Relaxed point defects in Zr5Al2C3 (R-3m)

Each is one defect in a periodic cell, named by the atoms that it adds and removes. Nearby atoms may have rearranged, and its site needn't be the most stable one. Unless it was free, the lattice is the bulk crystal's, which may come from another functional.

O in place of one C atom (Al18C26OZr45), relaxed in r2SCAN:
90
Lattice="-3.3294 3.8444 17.253 -8.3235 -4.8055 17.253 -1.6647 -0.9611 34.5061" pbc="T T T"
Zr -3.33 -1.923 7.353
Zr -1.662 0.965 7.353
C -1.663 -0.96 8.616
Al -3.316 -1.914 12.266
Al -1.665 0.954 12.267
Zr -4.989 -2.881 14.655
Zr -3.327 -0.001 14.661
C -6.656 -3.843 15.843
C -4.991 -0.959 15.844
C -1.653 -0.955 15.856
C -3.32 1.921 15.855
Zr -1.693 0.981 17.239
Zr -8.32 -4.804 17.264
Zr -6.652 -1.922 17.258
Zr -3.33 -1.923 17.259
Zr -4.991 0.963 17.264
C -4.99 -2.881 18.674
C -3.309 0.002 18.67
Zr -6.658 -3.844 19.858
Zr -4.992 -0.958 19.86
Zr -1.669 -0.964 19.852
Zr -3.329 1.925 19.865
Al -8.317 -4.802 22.24
Al -6.694 -1.901 22.23
Al -3.289 -1.899 22.23
Al -4.99 0.965 22.24
Zr -6.657 -3.843 24.606
Zr -8.325 -0.958 24.617
Zr -4.992 -0.96 24.605
Zr -1.659 -0.958 24.616
Zr -3.324 1.922 24.606
C -8.321 -2.882 25.876
C -4.992 -2.882 25.869
C -6.656 0.001 25.875
C -3.328 0.001 25.874
Zr -8.322 -4.805 27.139
Zr -6.655 -1.922 27.14
Zr -3.329 -1.922 27.139
Zr -4.991 0.963 27.138
Al -6.657 -3.844 29.519
Al -8.317 -0.967 29.52
Al -4.991 -0.959 29.52
Al -1.671 -0.965 29.522
Al -3.335 1.925 29.52
Zr -8.32 -4.803 31.911
Zr -9.982 -1.917 31.912
Zr -6.656 -1.917 31.914
Zr -3.325 -1.92 31.923
Zr -4.993 0.963 31.914
C -8.32 -2.891 33.108
C -4.997 -2.885 33.109
C -6.655 0.001 33.097
C -3.326 0.009 33.108
Zr -6.625 -3.825 34.492
Zr -8.32 -0.955 34.511
Zr -4.991 -0.959 34.517
Zr -3.326 1.888 34.493
O -8.32 -4.804 35.902
C -9.976 -1.934 35.923
C -6.664 -1.934 35.923
C -3.326 -1.921 35.93
C -4.982 0.977 35.923
Zr -8.321 -2.873 37.106
Zr -4.991 -2.882 37.118
Zr -6.655 0 37.113
Zr -3.327 -0.001 37.118
Al -9.953 -3.856 39.482
Al -6.687 -3.861 39.482
Al -8.323 -1.002 39.483
Al -4.989 -0.96 39.493
Zr -8.322 -2.886 41.87
Zr -6.657 0.001 41.858
C -8.321 -4.804 43.141
C -9.986 -1.921 43.129
C -6.656 -1.921 43.128
C -4.993 0.962 43.127
Zr -9.989 -3.843 44.399
Zr -6.654 -3.842 44.4
Zr -8.321 -0.958 44.393
Zr -4.991 -0.96 44.391
Al -8.325 -2.875 46.773
Al -6.655 0.002 46.773
Zr -9.98 -3.842 49.165
Zr -8.317 -0.961 49.167
C -9.993 -1.916 50.361
C -9.993 -3.828 53.176
C -8.336 -0.959 53.176
Zr -9.978 -1.925 54.359
Al -11.645 -2.847 56.735
Zr -11.651 -2.885 61.652

One Al vacancy (Al17C27Zr45, net moment 0.1 μB), relaxed in r2SCAN:
89
Lattice="-3.3294 3.8444 17.253 -8.3235 -4.8055 17.253 -1.6647 -0.9611 34.5061" pbc="T T T"
Zr -3.337 -1.927 7.349
Zr -1.688 0.974 7.321
C -1.66 -0.958 8.574
Al -3.319 -1.916 12.262
Al -1.648 0.947 12.252
Zr -4.994 -2.883 14.653
Zr -3.327 0.002 14.654
C -6.661 -3.846 15.843
C -4.993 -0.961 15.84
C -1.666 -0.962 15.845
C -3.33 1.925 15.843
Zr -3.329 -1.922 17.245
Zr -8.323 -4.805 17.274
C -5.013 -2.894 18.669
C -3.33 0.022 18.669
Zr -4.996 -0.962 19.838
Zr -1.665 -0.961 19.838
Zr -6.64 -3.834 19.876
Zr -3.33 1.899 19.877
Al -3.323 -1.919 22.242
Al -6.583 -1.734 22.237
Al -5.128 0.8 22.238
Zr -6.636 -3.831 24.575
Zr -8.323 -0.951 24.602
Zr -4.992 -0.961 24.627
Zr -1.666 -0.962 24.627
Zr -3.33 1.896 24.574
C -8.323 -2.889 25.828
C -5.011 -2.893 25.87
C -6.66 0.001 25.885
C -3.329 0.02 25.87
Zr -8.324 -4.806 27.095
Zr -6.666 -1.927 27.134
Zr -3.329 -1.922 27.142
Zr -4.992 0.971 27.133
Al -6.683 -3.858 29.503
Al -8.327 -0.969 29.513
Al -4.998 -0.952 29.507
Al -1.658 -0.957 29.506
Al -3.333 1.944 29.505
Zr -8.325 -4.806 31.91
Zr -9.989 -1.922 31.909
Zr -6.658 -1.921 31.903
Zr -3.326 -1.92 31.908
Zr -4.992 0.962 31.907
C -8.324 -2.882 33.09
C -4.993 -2.883 33.087
C -6.658 0.001 33.093
C -3.328 -0.002 33.096
Zr -9.987 -3.84 34.51
Zr -6.659 -3.844 34.504
Zr -8.326 -0.964 34.509
Zr -4.992 -0.964 34.508
C -8.322 -4.805 35.909
C -6.659 -1.923 35.909
C -4.975 0.95 35.922
C -9.994 -1.919 35.956
C -3.323 -1.918 35.956
Zr -8.314 -2.89 37.111
Zr -5.006 -2.89 37.11
Zr -6.66 -0.001 37.091
Zr -3.35 0.011 37.13
Al -9.853 -4.005 39.49
Al -6.66 -3.845 39.488
Al -8.122 -0.989 39.49
Al -5.201 -0.997 39.491
Zr -8.315 -2.888 41.855
Zr -6.658 0.002 41.88
C -8.321 -4.804 43.138
C -9.993 -1.919 43.081
C -6.658 -1.924 43.138
C -4.976 0.952 43.123
Zr -9.989 -3.835 44.386
Zr -6.658 -3.844 44.397
Zr -8.331 -0.965 44.387
Zr -4.985 -0.965 44.386
Al -8.332 -2.882 46.766
Al -6.653 -0.008 46.76
Zr -9.988 -3.846 49.162
Zr -8.322 -0.961 49.156
C -9.987 -1.924 50.343
Zr -11.649 -2.884 51.763
Zr -8.327 -2.884 51.762
Zr -6.66 0.004 51.761
C -9.988 -3.851 53.209
C -8.324 -0.96 53.162
Zr -9.99 -1.911 54.364
Al -11.725 -2.686 56.743
Zr -11.645 -2.889 61.639
